Relaxed structures from a DFT study of the reaction O-InMe2* + O → O-InMe(CH2)* + OH (hydrogen abstraction by a radical; following O-H* + InMe3 → O-InMe2* + CH4; the grafted In is bonded to one O and one OH of the surface) on hydroxylated bixbyite In2O3(111), with 3.4 bridging OH per nm²

They can include metastable forms and reference structures, such as a clean host or a free molecule. Learned potentials proposed many of the starting structures, and made any amorphous part.

A slab (C2H16In49O78, net moment 1 μB), relaxed in r2SCAN+rVV10 with the first 49 atoms held:
145
Lattice="14.3236 0 0 -7.1618 12.4046 0 0 0 27.5" pbc="T T F"
H 4.276 0.312 6.001
H 11.913 3.546 6
H 5.291 8.563 6
H 0.086 6.326 6.257
H -1.729 9.163 6.256
H 1.632 9.319 6.257
O 4.125 0.157 6.938
O 12.12 3.493 6.937
O 5.232 8.755 6.94
O -0.043 6.332 7.211
O 1.694 9.202 7.21
O -1.659 9.272 7.21
O 3.449 5.996 7.622
O -3.696 6.416 7.621
O 0.241 12.394 7.621
O 8.838 3.029 7.812
O 5.363 3.233 7.812
O 7.277 6.14 7.812
O 10.528 0.13 7.859
O 2.008 3.218 7.858
O 8.942 9.052 7.859
In -1.904 5.331 8.169
In 3.492 8.091 8.17
In -1.595 11.385 8.169
In 3.666 1.933 8.328
In 7.031 1.986 8.265
In 10.812 2.209 8.328
In 9.084 5.096 8.264
In 5.364 5.319 8.264
In 7 8.26 8.328
In -0.003 8.269 8.389
In 1.7 5.216 8.525
In -3.497 8.32 8.525
In 1.79 11.269 8.525
In 0.347 2.245 8.673
In -5.394 10.978 8.673
In 5.04 11.583 8.672
O 1.87 0.644 8.817
O 12.826 1.298 8.816
O 6.782 10.46 8.818
O -0.257 4.351 9.133
O 3.517 10.007 9.134
O -3.268 10.448 9.133
O 5.279 0.783 9.196
O 11.002 4.181 9.196
O 5.198 7.437 9.195
O -1.653 7.294 9.305
O 1.667 7.327 9.305
O -0.021 10.185 9.306
O 7.324 2.228 10.34
O 5.447 4.941 10.329
O 8.723 5.187 10.339
O 10.541 1.834 10.547
O 3.474 2.352 10.525
O 7.451 8.205 10.521
O 1.941 4.889 10.686
O -3.901 8.276 10.693
O 1.955 11.652 10.707
O 0.299 2.031 10.838
O -5.55 11.14 10.833
O 5.263 11.646 10.842
In 12.547 1.354 11.145
In 2.049 0.87 11.17
In 5.387 1.31 11.187
In 10.498 4.035 11.21
In 5.565 7.08 11.214
In 6.895 10.179 11.169
In 0.002 4.147 11.306
In -3.579 10.335 11.312
In 3.579 10.331 11.316
In 7.158 4.119 11.367
In 0.267 10.481 11.438
In 8.769 1.183 11.532
In 3.812 4.23 11.467
In 1.781 6.93 11.453
In 8.904 6.978 11.464
In -2.061 7.388 11.459
O -0.291 6.259 11.772
O 1.86 9.033 11.775
O -1.591 9.538 11.787
O -1.926 3.403 11.925
O 5.197 9.046 11.966
O -3.266 12.391 11.953
O 6.853 0.053 12.086
O 10.837 5.918 12.132
O 3.758 6.434 12.128
O 5.595 3.04 12.388
O 8.884 3.26 12.392
O 6.995 6.018 12.374
O 1.625 0.976 13.306
O 12.671 0.974 13.26
O 7.261 10.457 13.267
O 0.274 3.964 13.478
O 3.31 4.086 13.468
O 9.028 7.467 13.466
O -3.874 10.182 13.472
O 3.551 10.673 13.465
O 9.058 0.742 13.641
O 1.486 7.001 13.803
O -1.861 7.621 13.792
In 2.103 9.099 13.945
O 0.364 10.264 13.904
In -0.34 6.039 13.957
In -1.784 9.679 13.966
In -1.671 3.072 14.092
In -3.74 12.339 14.11
In 7.123 0.077 14.204
In 5.381 9.472 14.151
In 7.145 12.371 14.221
In 3.494 6.079 14.331
In 10.653 6.336 14.329
In 10.964 0.181 14.412
In 7.275 6.295 14.449
In 1.871 2.935 14.476
In 8.946 2.953 14.475
In 5.185 3.196 14.455
In 8.755 9.287 14.452
O -1.996 5.068 14.78
O 3.786 8.165 14.767
O -1.855 11.615 14.784
O 7.005 2.133 14.898
O 8.942 5.042 14.892
O 5.455 5.253 14.893
O 3.654 1.841 15.035
O 10.891 2.306 14.964
O 6.923 8.294 15.044
O 5.558 11.387 15.283
O 0.005 1.949 15.376
O -5.453 11.401 15.395
O 2.165 4.801 15.687
O -4.082 8.129 15.683
H -0.196 1.862 16.32
H -5.398 11.529 16.348
O 3.06 12.04 16.391
H 2.285 4.797 16.64
H -4.196 7.998 16.629
H 9.864 0.43 16.801
In 4.945 11.43 17.326
H 3.942 8.941 17.443
H 5.693 8.857 17.638
H 12.338 1.836 17.747
C 12.836 0.911 18.039
C 4.795 9.389 17.954
H 13.623 1.056 18.777
H 4.672 9.297 19.032

A slab (C2H16In49O78, net moment 1 μB), relaxed in r2SCAN+rVV10 with the first 49 atoms held:
145
Lattice="14.3236 0 0 -7.1618 12.4046 0 0 0 27.5" pbc="T T F"
H 4.276 0.312 6.001
H 11.913 3.546 6
H 5.291 8.563 6
H 0.086 6.326 6.257
H -1.729 9.163 6.256
H 1.632 9.319 6.257
O 4.125 0.157 6.938
O 12.12 3.493 6.937
O 5.232 8.755 6.94
O -0.043 6.332 7.211
O 1.694 9.202 7.21
O -1.659 9.272 7.21
O 3.449 5.996 7.622
O -3.696 6.416 7.621
O 0.241 12.394 7.621
O 8.838 3.029 7.812
O 5.363 3.233 7.812
O 7.277 6.14 7.812
O 10.528 0.13 7.859
O 2.008 3.218 7.858
O 8.942 9.052 7.859
In -1.904 5.331 8.169
In 3.492 8.091 8.17
In -1.595 11.385 8.169
In 3.666 1.933 8.328
In 7.031 1.986 8.265
In 10.812 2.209 8.328
In 9.084 5.096 8.264
In 5.364 5.319 8.264
In 7 8.26 8.328
In -0.003 8.269 8.389
In 1.7 5.216 8.525
In -3.497 8.32 8.525
In 1.79 11.269 8.525
In 0.347 2.245 8.673
In -5.394 10.978 8.673
In 5.04 11.583 8.672
O 1.87 0.644 8.817
O 12.826 1.298 8.816
O 6.782 10.46 8.818
O -0.257 4.351 9.133
O 3.517 10.007 9.134
O -3.268 10.448 9.133
O 5.279 0.783 9.196
O 11.002 4.181 9.196
O 5.198 7.437 9.195
O -1.653 7.294 9.305
O 1.667 7.327 9.305
O -0.021 10.185 9.306
O 7.324 2.228 10.339
O 5.448 4.941 10.329
O 8.723 5.187 10.338
O 10.542 1.833 10.547
O 3.472 2.351 10.525
O 7.451 8.206 10.522
O 1.941 4.889 10.685
O -3.901 8.276 10.693
O 1.956 11.652 10.706
O 0.299 2.031 10.838
O -5.551 11.14 10.834
O 5.263 11.647 10.843
In 12.549 1.353 11.148
In 2.047 0.869 11.173
In 5.387 1.309 11.187
In 10.497 4.035 11.209
In 5.566 7.081 11.214
In 6.894 10.179 11.172
In 0.002 4.149 11.305
In -3.579 10.335 11.313
In 3.579 10.33 11.316
In 7.158 4.119 11.366
In 0.267 10.481 11.438
In 8.77 1.183 11.53
In 3.812 4.23 11.464
In 1.781 6.931 11.453
In 8.904 6.978 11.463
In -2.061 7.389 11.459
O -0.291 6.26 11.771
O 1.861 9.033 11.776
O -1.592 9.539 11.786
O -1.927 3.402 11.924
O 5.197 9.046 11.967
O -3.269 12.392 11.954
O 6.852 0.052 12.085
O 10.838 5.917 12.132
O 3.759 6.433 12.126
O 5.596 3.039 12.388
O 8.885 3.261 12.392
O 6.995 6.017 12.373
O 1.62 0.972 13.311
O 12.677 0.976 13.267
O 7.256 10.461 13.273
O 0.272 3.966 13.474
O 3.31 4.085 13.463
O 9.03 7.467 13.464
O -3.876 10.182 13.474
O 3.555 10.671 13.464
O 9.059 0.744 13.636
O 1.486 7.002 13.802
O -1.861 7.621 13.792
In 2.103 9.101 13.947
O 0.364 10.264 13.901
In -0.34 6.041 13.956
In -1.785 9.679 13.966
In -1.674 3.075 14.088
In -3.74 12.338 14.111
In 7.126 0.075 14.204
In 5.381 9.475 14.157
In 7.142 12.368 14.235
In 3.493 6.077 14.327
In 10.653 6.337 14.329
In 10.962 0.18 14.412
In 7.274 6.292 14.448
In 1.872 2.935 14.467
In 8.947 2.952 14.475
In 5.186 3.194 14.454
In 8.753 9.285 14.453
O -1.996 5.069 14.779
O 3.786 8.162 14.765
O -1.855 11.614 14.784
O 7.007 2.13 14.899
O 8.943 5.04 14.89
O 5.454 5.25 14.891
O 3.654 1.841 15.032
O 10.893 2.303 14.966
O 6.921 8.291 15.034
O 5.548 11.396 15.301
O 0.015 1.961 15.385
O -5.455 11.398 15.4
O 2.165 4.801 15.683
O -4.083 8.127 15.683
H -0.15 1.949 16.335
H -5.397 11.51 16.355
O 3.006 11.986 16.353
H 2.288 4.797 16.636
H -4.199 7.995 16.629
H 9.783 0.352 16.785
H 4.217 8.626 17.197
In 4.873 11.373 17.334
H 12.388 1.639 17.576
C 4.68 9.34 17.873
H -0.467 0.833 18.207
C 12.764 0.815 18.188
H 5.101 8.911 18.777
H 12.417 0.961 19.211

A slab (C2H16In49O78, net moment 1 μB), relaxed in r2SCAN+rVV10 with the first 49 atoms held:
145
Lattice="14.3236 0 0 -7.1618 12.4046 0 0 0 27.5" pbc="T T F"
H 4.276 0.312 6.001
H 11.913 3.546 6
H 5.291 8.563 6
H 0.086 6.326 6.257
H -1.729 9.163 6.256
H 1.632 9.319 6.257
O 4.125 0.157 6.938
O 12.12 3.493 6.937
O 5.232 8.755 6.94
O -0.043 6.332 7.211
O 1.694 9.202 7.21
O -1.659 9.272 7.21
O 3.449 5.996 7.622
O -3.696 6.416 7.621
O 0.241 12.394 7.621
O 8.838 3.029 7.812
O 5.363 3.233 7.812
O 7.277 6.14 7.812
O 10.528 0.13 7.859
O 2.008 3.218 7.858
O 8.942 9.052 7.859
In -1.904 5.331 8.169
In 3.492 8.091 8.17
In -1.595 11.385 8.169
In 3.666 1.933 8.328
In 7.031 1.986 8.265
In 10.812 2.209 8.328
In 9.084 5.096 8.264
In 5.364 5.319 8.264
In 7 8.26 8.328
In -0.003 8.269 8.389
In 1.7 5.216 8.525
In -3.497 8.32 8.525
In 1.79 11.269 8.525
In 0.347 2.245 8.673
In -5.394 10.978 8.673
In 5.04 11.583 8.672
O 1.87 0.644 8.817
O 12.826 1.298 8.816
O 6.782 10.46 8.818
O -0.257 4.351 9.133
O 3.517 10.007 9.134
O -3.268 10.448 9.133
O 5.279 0.783 9.196
O 11.002 4.181 9.196
O 5.198 7.437 9.195
O -1.653 7.294 9.305
O 1.667 7.327 9.305
O -0.021 10.185 9.306
O 7.323 2.228 10.339
O 5.448 4.941 10.329
O 8.723 5.187 10.338
O 10.542 1.833 10.547
O 3.472 2.35 10.525
O 7.452 8.206 10.521
O 1.941 4.889 10.685
O -3.901 8.276 10.693
O 1.955 11.651 10.706
O 0.299 2.031 10.838
O -5.551 11.14 10.834
O 5.263 11.647 10.843
In 12.548 1.352 11.148
In 2.046 0.869 11.173
In 5.386 1.309 11.188
In 10.497 4.035 11.209
In 5.566 7.08 11.214
In 6.894 10.18 11.171
In 0.002 4.149 11.305
In -3.579 10.335 11.313
In 3.579 10.33 11.315
In 7.158 4.119 11.366
In 0.267 10.48 11.439
In 8.769 1.183 11.53
In 3.812 4.23 11.464
In 1.781 6.931 11.454
In 8.905 6.978 11.463
In -2.06 7.389 11.46
O -0.29 6.26 11.771
O 1.861 9.033 11.777
O -1.591 9.539 11.787
O -1.927 3.401 11.923
O 5.198 9.046 11.964
O -3.269 12.392 11.954
O 6.852 0.052 12.085
O 10.838 5.917 12.131
O 3.759 6.432 12.125
O 5.595 3.039 12.387
O 8.885 3.26 12.391
O 6.995 6.017 12.373
O 1.619 0.971 13.312
O 12.677 0.975 13.268
O 7.256 10.461 13.272
O 0.273 3.965 13.473
O 3.31 4.085 13.464
O 9.03 7.467 13.464
O -3.875 10.182 13.473
O 3.555 10.672 13.463
O 9.059 0.745 13.635
O 1.487 7.002 13.802
O -1.86 7.621 13.792
In 2.105 9.101 13.949
O 0.365 10.263 13.901
In -0.339 6.04 13.957
In -1.784 9.678 13.967
In -1.673 3.075 14.088
In -3.74 12.338 14.111
In 7.127 0.075 14.204
In 5.382 9.476 14.151
In 7.141 12.367 14.238
In 3.493 6.077 14.327
In 10.653 6.336 14.329
In 10.962 0.18 14.413
In 7.274 6.292 14.448
In 1.872 2.934 14.468
In 8.947 2.952 14.474
In 5.187 3.194 14.454
In 8.753 9.285 14.453
O -1.995 5.069 14.778
O 3.79 8.161 14.762
O -1.854 11.614 14.783
O 7.007 2.13 14.898
O 8.943 5.041 14.89
O 5.454 5.25 14.892
O 3.654 1.841 15.031
O 10.893 2.304 14.964
O 6.92 8.291 15.032
O 5.546 11.391 15.304
O 0.013 1.961 15.384
O -5.455 11.397 15.4
O 2.162 4.798 15.682
O -4.083 8.128 15.683
H -0.154 1.95 16.334
H -5.396 11.508 16.355
O 3 11.997 16.352
H 2.276 4.799 16.636
H -4.202 7.996 16.628
H 9.788 0.37 16.78
H 4.444 8.579 17.154
In 4.866 11.37 17.335
H 12.375 1.635 17.553
C 4.658 9.344 17.897
H -0.47 0.838 18.172
C 12.76 0.819 18.169
H 4.784 8.983 18.912
H 12.428 0.977 19.195

A slab (C2H16In49O78, net moment 1 μB), relaxed in r2SCAN+rVV10 with the first 49 atoms held:
145
Lattice="14.3236 0 0 -7.1618 12.4046 0 0 0 27.5" pbc="T T F"
H 4.276 0.312 6.001
H 11.913 3.546 6
H 5.291 8.563 6
H 0.086 6.326 6.257
H -1.729 9.163 6.256
H 1.632 9.319 6.257
O 4.125 0.157 6.938
O 12.12 3.493 6.937
O 5.232 8.755 6.94
O -0.043 6.332 7.211
O 1.694 9.202 7.21
O -1.659 9.272 7.21
O 3.449 5.996 7.622
O -3.696 6.416 7.621
O 0.241 12.394 7.621
O 8.838 3.029 7.812
O 5.363 3.233 7.812
O 7.277 6.14 7.812
O 10.528 0.13 7.859
O 2.008 3.218 7.858
O 8.942 9.052 7.859
In -1.904 5.331 8.169
In 3.492 8.091 8.17
In -1.595 11.385 8.169
In 3.666 1.933 8.328
In 7.031 1.986 8.265
In 10.812 2.209 8.328
In 9.084 5.096 8.264
In 5.364 5.319 8.264
In 7 8.26 8.328
In -0.003 8.269 8.389
In 1.7 5.216 8.525
In -3.497 8.32 8.525
In 1.79 11.269 8.525
In 0.347 2.245 8.673
In -5.394 10.978 8.673
In 5.04 11.583 8.672
O 1.87 0.644 8.817
O 12.826 1.298 8.816
O 6.782 10.46 8.818
O -0.257 4.351 9.133
O 3.517 10.007 9.134
O -3.268 10.448 9.133
O 5.279 0.783 9.196
O 11.002 4.181 9.196
O 5.198 7.437 9.195
O -1.653 7.294 9.305
O 1.667 7.327 9.305
O -0.021 10.185 9.306
O 7.323 2.228 10.34
O 5.447 4.941 10.329
O 8.722 5.187 10.339
O 10.541 1.833 10.547
O 3.473 2.352 10.525
O 7.451 8.205 10.521
O 1.941 4.889 10.686
O -3.901 8.276 10.693
O 1.955 11.652 10.707
O 0.299 2.031 10.838
O -5.55 11.14 10.833
O 5.262 11.646 10.842
In 12.547 1.354 11.146
In 2.049 0.87 11.171
In 5.387 1.31 11.187
In 10.497 4.035 11.21
In 5.565 7.079 11.214
In 6.895 10.179 11.169
In 0.002 4.147 11.306
In -3.579 10.335 11.312
In 3.579 10.33 11.315
In 7.158 4.119 11.367
In 0.267 10.481 11.438
In 8.769 1.183 11.532
In 3.812 4.23 11.467
In 1.78 6.931 11.453
In 8.904 6.978 11.464
In -2.061 7.388 11.459
O -0.291 6.259 11.772
O 1.86 9.033 11.776
O -1.591 9.538 11.787
O -1.926 3.402 11.925
O 5.197 9.046 11.966
O -3.267 12.391 11.953
O 6.853 0.053 12.085
O 10.837 5.918 12.132
O 3.758 6.434 12.128
O 5.595 3.04 12.388
O 8.884 3.26 12.392
O 6.995 6.018 12.374
O 1.625 0.975 13.306
O 12.671 0.974 13.261
O 7.259 10.458 13.268
O 0.273 3.963 13.478
O 3.309 4.085 13.467
O 9.027 7.467 13.465
O -3.874 10.182 13.473
O 3.553 10.672 13.465
O 9.058 0.743 13.64
O 1.486 7.001 13.803
O -1.86 7.621 13.792
In 2.103 9.1 13.946
O 0.364 10.264 13.904
In -0.34 6.039 13.957
In -1.784 9.678 13.966
In -1.672 3.072 14.092
In -3.74 12.339 14.11
In 7.123 0.077 14.204
In 5.382 9.473 14.15
In 7.144 12.371 14.224
In 3.493 6.078 14.33
In 10.653 6.337 14.33
In 10.963 0.181 14.412
In 7.273 6.295 14.449
In 1.871 2.934 14.476
In 8.946 2.954 14.475
In 5.185 3.196 14.455
In 8.754 9.287 14.453
O -1.996 5.068 14.779
O 3.786 8.164 14.769
O -1.855 11.615 14.784
O 7.006 2.132 14.898
O 8.942 5.042 14.891
O 5.454 5.252 14.893
O 3.654 1.841 15.035
O 10.891 2.306 14.964
O 6.922 8.294 15.041
O 5.556 11.387 15.288
O 0.008 1.948 15.377
O -5.453 11.4 15.395
O 2.167 4.801 15.686
O -4.085 8.127 15.685
H -0.19 1.865 16.322
H -5.398 11.527 16.348
O 3.045 12.027 16.381
H 2.285 4.8 16.64
H -4.2 7.995 16.63
H 9.84 0.41 16.797
H 4.227 8.838 17.203
In 4.928 11.426 17.329
H 12.318 1.836 17.706
C 12.795 0.916 18.044
C 4.76 9.393 17.976
H 5.75 8.955 18.092
H 13.542 1.072 18.82
H 4.221 9.323 18.921

A slab (C2H16In49O78, net moment 1 μB), relaxed in r2SCAN+rVV10 with the first 49 atoms held:
145
Lattice="14.3236 0 0 -7.1618 12.4046 0 0 0 25" pbc="T T F"
H 4.276 0.312 6.001
H 11.913 3.546 6
H 5.291 8.563 6
H 0.086 6.326 6.257
H -1.729 9.163 6.256
H 1.632 9.319 6.257
O 4.125 0.157 6.938
O 12.12 3.493 6.937
O 5.232 8.755 6.94
O -0.043 6.332 7.211
O 1.694 9.202 7.21
O -1.659 9.272 7.21
O 3.449 5.996 7.622
O -3.696 6.416 7.621
O 0.241 12.394 7.621
O 8.838 3.029 7.812
O 5.363 3.233 7.812
O 7.277 6.14 7.812
O 10.528 0.13 7.859
O 2.008 3.218 7.858
O 8.942 9.052 7.859
In -1.904 5.331 8.169
In 3.492 8.091 8.17
In -1.595 11.385 8.169
In 3.666 1.933 8.328
In 7.031 1.986 8.265
In 10.812 2.209 8.328
In 9.084 5.096 8.264
In 5.364 5.319 8.264
In 7 8.26 8.328
In -0.003 8.269 8.389
In 1.7 5.216 8.525
In -3.497 8.32 8.525
In 1.79 11.269 8.525
In 0.347 2.245 8.673
In -5.394 10.978 8.673
In 5.04 11.583 8.672
O 1.87 0.644 8.817
O 12.826 1.298 8.816
O 6.782 10.46 8.818
O -0.257 4.351 9.133
O 3.517 10.007 9.134
O -3.268 10.448 9.133
O 5.279 0.783 9.196
O 11.002 4.181 9.196
O 5.198 7.437 9.195
O -1.653 7.294 9.305
O 1.667 7.327 9.305
O -0.021 10.185 9.306
O 7.324 2.228 10.34
O 5.447 4.941 10.329
O 8.723 5.187 10.339
O 10.541 1.834 10.547
O 3.474 2.352 10.525
O 7.451 8.205 10.521
O 1.941 4.889 10.686
O -3.901 8.276 10.693
O 1.955 11.652 10.707
O 0.299 2.031 10.838
O -5.55 11.14 10.833
O 5.263 11.646 10.842
In 12.547 1.354 11.145
In 2.049 0.87 11.17
In 5.387 1.31 11.187
In 10.498 4.035 11.21
In 5.565 7.08 11.214
In 6.895 10.179 11.169
In 0.002 4.147 11.306
In -3.579 10.335 11.312
In 3.579 10.331 11.316
In 7.158 4.119 11.367
In 0.267 10.481 11.438
In 8.769 1.183 11.532
In 3.812 4.23 11.467
In 1.781 6.93 11.453
In 8.904 6.978 11.464
In -2.061 7.388 11.459
O -0.291 6.259 11.772
O 1.86 9.033 11.775
O -1.591 9.538 11.787
O -1.926 3.403 11.925
O 5.197 9.046 11.966
O -3.266 12.391 11.953
O 6.853 0.053 12.086
O 10.837 5.918 12.132
O 3.758 6.434 12.128
O 5.595 3.04 12.388
O 8.884 3.26 12.392
O 6.995 6.018 12.374
O 1.625 0.976 13.306
O 12.671 0.974 13.26
O 7.261 10.457 13.267
O 0.274 3.964 13.478
O 3.31 4.086 13.468
O 9.028 7.467 13.466
O -3.874 10.182 13.472
O 3.551 10.673 13.465
O 9.058 0.742 13.641
O 1.486 7.001 13.803
O -1.861 7.621 13.792
In 2.103 9.099 13.945
O 0.364 10.264 13.904
In -0.34 6.039 13.957
In -1.784 9.679 13.966
In -1.671 3.072 14.092
In -3.74 12.339 14.11
In 7.123 0.077 14.204
In 5.381 9.472 14.151
In 7.145 12.371 14.221
In 3.494 6.079 14.331
In 10.653 6.336 14.329
In 10.964 0.181 14.412
In 7.274 6.295 14.449
In 1.871 2.935 14.476
In 8.946 2.953 14.475
In 5.185 3.196 14.455
In 8.755 9.287 14.452
O -1.996 5.068 14.78
O 3.786 8.165 14.767
O -1.855 11.615 14.784
O 7.005 2.133 14.898
O 8.942 5.042 14.892
O 5.455 5.253 14.893
O 3.654 1.841 15.035
O 10.891 2.306 14.964
O 6.922 8.294 15.044
O 5.558 11.387 15.283
O 0.005 1.949 15.376
O -5.453 11.401 15.395
O 2.165 4.801 15.687
O -4.082 8.129 15.683
H -0.196 1.862 16.321
H -5.398 11.529 16.348
O 3.059 12.04 16.391
H 2.285 4.797 16.64
H -4.196 7.998 16.629
H 9.864 0.43 16.801
In 4.945 11.429 17.326
H 3.941 8.941 17.443
H 5.691 8.856 17.637
H 12.338 1.836 17.747
C 12.835 0.911 18.04
C 4.794 9.389 17.953
H 13.622 1.055 18.777
H 4.671 9.297 19.031

A slab (C2H16In49O78, net moment 1 μB), relaxed in r2SCAN+rVV10 with the first 49 atoms held:
145
Lattice="14.3236 0 0 -7.1618 12.4046 0 0 0 25" pbc="T T F"
H 4.276 0.312 6.001
H 11.913 3.546 6
H 5.291 8.563 6
H 0.086 6.326 6.257
H -1.729 9.163 6.256
H 1.632 9.319 6.257
O 4.125 0.157 6.938
O 12.12 3.493 6.937
O 5.232 8.755 6.94
O -0.043 6.332 7.211
O 1.694 9.202 7.21
O -1.659 9.272 7.21
O 3.449 5.996 7.622
O -3.696 6.416 7.621
O 0.241 12.394 7.621
O 8.838 3.029 7.812
O 5.363 3.233 7.812
O 7.277 6.14 7.812
O 10.528 0.13 7.859
O 2.008 3.218 7.858
O 8.942 9.052 7.859
In -1.904 5.331 8.169
In 3.492 8.091 8.17
In -1.595 11.385 8.169
In 3.666 1.933 8.328
In 7.031 1.986 8.265
In 10.812 2.209 8.328
In 9.084 5.096 8.264
In 5.364 5.319 8.264
In 7 8.26 8.328
In -0.003 8.269 8.389
In 1.7 5.216 8.525
In -3.497 8.32 8.525
In 1.79 11.269 8.525
In 0.347 2.245 8.673
In -5.394 10.978 8.673
In 5.04 11.583 8.672
O 1.87 0.644 8.817
O 12.826 1.298 8.816
O 6.782 10.46 8.818
O -0.257 4.351 9.133
O 3.517 10.007 9.134
O -3.268 10.448 9.133
O 5.279 0.783 9.196
O 11.002 4.181 9.196
O 5.198 7.437 9.195
O -1.653 7.294 9.305
O 1.667 7.327 9.305
O -0.021 10.185 9.306
O 7.324 2.228 10.339
O 5.448 4.941 10.329
O 8.723 5.187 10.338
O 10.542 1.833 10.547
O 3.472 2.351 10.525
O 7.451 8.206 10.522
O 1.941 4.889 10.685
O -3.901 8.276 10.693
O 1.956 11.652 10.706
O 0.299 2.031 10.838
O -5.551 11.14 10.834
O 5.263 11.647 10.843
In 12.549 1.353 11.148
In 2.047 0.869 11.173
In 5.387 1.309 11.187
In 10.497 4.035 11.209
In 5.566 7.081 11.214
In 6.894 10.179 11.172
In 0.002 4.149 11.305
In -3.579 10.335 11.313
In 3.579 10.33 11.316
In 7.158 4.119 11.366
In 0.267 10.481 11.438
In 8.77 1.183 11.53
In 3.812 4.23 11.464
In 1.781 6.931 11.453
In 8.904 6.978 11.463
In -2.061 7.389 11.459
O -0.291 6.26 11.771
O 1.861 9.033 11.776
O -1.592 9.539 11.786
O -1.927 3.402 11.924
O 5.197 9.046 11.967
O -3.269 12.392 11.954
O 6.852 0.052 12.085
O 10.838 5.917 12.132
O 3.759 6.433 12.126
O 5.596 3.039 12.388
O 8.885 3.261 12.392
O 6.995 6.017 12.373
O 1.62 0.972 13.311
O 12.677 0.976 13.267
O 7.256 10.461 13.273
O 0.272 3.966 13.474
O 3.31 4.085 13.463
O 9.03 7.467 13.464
O -3.876 10.182 13.474
O 3.555 10.671 13.464
O 9.059 0.744 13.636
O 1.486 7.002 13.802
O -1.861 7.621 13.792
In 2.103 9.101 13.947
O 0.364 10.264 13.901
In -0.34 6.041 13.956
In -1.785 9.679 13.966
In -1.674 3.075 14.088
In -3.74 12.338 14.111
In 7.126 0.075 14.204
In 5.381 9.475 14.157
In 7.142 12.368 14.235
In 3.493 6.077 14.327
In 10.653 6.337 14.329
In 10.962 0.18 14.412
In 7.274 6.292 14.448
In 1.872 2.935 14.467
In 8.947 2.952 14.475
In 5.186 3.194 14.454
In 8.753 9.285 14.453
O -1.996 5.069 14.779
O 3.786 8.162 14.765
O -1.855 11.614 14.784
O 7.007 2.13 14.899
O 8.943 5.04 14.89
O 5.454 5.25 14.891
O 3.654 1.841 15.032
O 10.893 2.303 14.965
O 6.921 8.291 15.034
O 5.548 11.396 15.301
O 0.015 1.961 15.385
O -5.455 11.398 15.4
O 2.165 4.801 15.683
O -4.083 8.127 15.683
H -0.15 1.949 16.335
H -5.397 11.51 16.355
O 3.007 11.987 16.354
H 2.288 4.797 16.636
H -4.199 7.995 16.629
H 9.783 0.352 16.785
H 4.217 8.627 17.197
In 4.873 11.373 17.335
H 12.388 1.639 17.576
C 4.68 9.34 17.874
H -0.466 0.833 18.207
C 12.765 0.815 18.188
H 5.101 8.911 18.777
H 12.418 0.961 19.211
